Relaxed structures from a DFT study of a free-standing (100) film of 8 cation layers cut from tetragonal (P42/nmc) Hf0.5Zr0.5O2; indexed on a 3.6 × 3.6 × 5.2 Å cell, Hf and Zr in alternate planes, at -3% biaxial strain, bare

They can include metastable forms, forms that only their symmetry keeps from distorting, and reference structures, such as a clean host or a free molecule. Many lattices were held, and may come from another functional. Learned potentials proposed many of the starting structures, and made any amorphous part.

A bulk crystal (Hf0.5Zr0.5O2), relaxed in r2SCAN+rVV10 with the lattice of the film's plane held:
{"group": "P2/c", "cell": {"a": 5.071, "b": 5.025, "c": 5.194, "beta": 94.85}, "sites": [["Hf", "2e", 0, 0.23, 0.75], ["O", "4g", 0.2494, 0.4964, 0.9449], ["O", "4g", 0.2495, 0.0041, 0.5493], ["Zr", "2f", 0.5, 0.2671, 0.25]]}

A film (8 Hf, 32 O and 8 Zr atoms), relaxed in r2SCAN+rVV10:
48
Lattice="5.0251 0 0 0 6.9453 0 0 0 28.5" pbc="T T F"
O 1.715 2.157 7.014
O 3.777 5.668 7.475
O 1.379 5.711 7.679
Zr 2.523 3.835 7.808
Hf 2.564 0.503 7.859
O 3.938 2.22 7.936
Zr 0.004 5.66 9.136
O 1.182 3.689 9.354
O 1.199 0.703 9.456
O 3.691 0.261 9.604
Hf 4.744 2.215 9.742
O 3.645 4.149 9.688
O 0.84 5.567 11.149
O 3.293 2.156 11.156
Zr 2.178 0.479 11.39
Hf 2.286 3.982 11.413
O 0.851 2.39 11.585
O 3.273 5.785 11.797
O 1.036 0.357 13.095
O 3.63 3.749 13.102
Hf 4.774 5.73 13.131
O 1.159 4.189 13.416
O 3.595 0.72 13.483
Zr 5.021 2.214 13.499
Zr 2.516 4.076 15.001
O 3.941 5.574 15.014
O 1.353 2.104 15.083
Hf 2.761 0.561 15.366
O 3.907 2.543 15.397
O 1.476 5.933 15.407
O 4.26 0.507 16.702
O 1.657 3.901 16.914
Hf 0.223 2.311 17.086
Zr 0.331 5.815 17.109
O 4.239 4.138 17.341
O 1.668 0.728 17.35
O 3.889 2.145 18.81
Hf 2.789 4.079 18.757
O 3.842 6.034 18.896
O 1.31 5.59 19.043
O 1.327 2.604 19.147
Zr 2.505 0.635 19.363
O 3.596 4.073 20.564
Hf 4.97 5.791 20.641
Zr 5.011 2.459 20.692
O 1.13 0.583 20.821
O 3.756 0.627 21.025
O 0.793 4.138 21.486

A film (8 Hf, 32 O and 8 Zr atoms), relaxed in r2SCAN+rVV10:
48
Lattice="5.0251 0 0 0 6.9453 0 0 0 28.5" pbc="T T F"
O 1.998 2.116 6.986
O 4.009 5.613 7.509
O 1.613 5.704 7.71
Zr 2.774 3.792 7.81
Hf 2.816 0.475 7.886
O 4.184 2.203 7.992
Zr 0.26 5.643 9.172
O 1.432 3.623 9.33
O 1.476 0.72 9.49
O 3.95 0.246 9.63
O 3.904 4.092 9.748
Hf 5.016 2.159 9.792
O 1.284 5.557 11.028
O 3.71 2.082 11.376
Hf 2.561 4.004 11.362
Zr 2.393 0.411 11.498
O 1.195 2.417 11.628
O 3.63 5.784 11.848
O 0.934 0.339 12.963
O 3.517 3.783 13.247
Zr 4.943 2.223 13.331
O 1.004 4.143 13.484
Hf 4.767 5.746 13.516
O 3.504 0.686 13.619
O 1.138 2.066 15.103
Zr 2.324 4.005 15.051
O 3.677 5.568 15.247
O 1.165 5.988 15.312
Hf 2.588 0.59 15.468
O 3.688 2.52 15.495
O 4.084 0.52 16.813
O 1.482 3.948 16.949
Hf 0.039 2.302 17.123
Zr 0.127 5.803 17.156
O 1.502 0.677 17.382
O 4.091 4.1 17.457
Hf 2.601 4.059 18.824
O 3.695 2.125 18.884
O 3.66 6.012 18.941
O 1.126 5.579 19.1
O 1.137 2.573 19.166
Zr 2.323 0.61 19.418
O 3.408 4.064 20.626
Zr 4.826 2.432 20.731
Hf 4.787 5.767 20.688
O 0.944 0.573 20.873
O 3.57 0.587 21.077
O 0.621 4.104 21.514

A film (8 Hf, 32 O and 8 Zr atoms), relaxed in r2SCAN+rVV10:
48
Lattice="5.0251 0 0 0 6.9453 0 0 0 29.2" pbc="T T F"
O 2.064 1.974 7.002
O 4.007 5.473 7.687
O 1.606 5.659 7.775
Zr 2.749 3.679 7.9
Hf 2.823 0.38 7.991
O 4.128 2.118 8.202
O 1.278 3.534 9.205
Zr 0.309 5.508 9.286
O 1.476 0.652 9.575
O 3.969 0.149 9.809
Hf 5.018 2.115 9.968
O 3.889 3.998 10.033
O 1.549 5.407 11.027
Zr 2.482 0.32 11.464
O 3.868 1.981 11.71
O 1.383 2.396 11.661
Hf 2.787 3.983 11.827
O 3.743 5.828 12.25
O 1.183 0.228 13.032
Zr 0.27 2.172 13.436
O 1.37 4.231 13.582
O 3.883 3.747 13.665
Hf 4.968 5.763 13.871
O 4.021 0.718 14.223
O 1.533 2.057 15.016
Zr 2.46 3.984 15.389
O 1.363 6.027 15.59
O 3.876 5.542 15.669
Hf 2.789 0.636 15.819
O 3.724 2.55 16.205
O 1.198 3.895 16.997
Zr 0.248 5.76 17.429
O 1.357 0.844 17.546
O 3.901 0.439 17.575
Hf 4.987 2.475 17.8
O 4.014 4.31 18.199
Zr 2.514 0.7 19.291
O 1.362 5.715 19.252
O 1.451 2.686 19.452
O 3.988 2.174 19.666
Hf 2.828 4.247 19.957
O 3.809 6.181 19.988
O 1.64 0.652 21.058
Zr 0.303 2.395 21.297
Hf 0.282 6.013 21.272
O 4.16 4.113 21.454
O 1.546 4.354 21.573
O 4.571 0.793 22.198
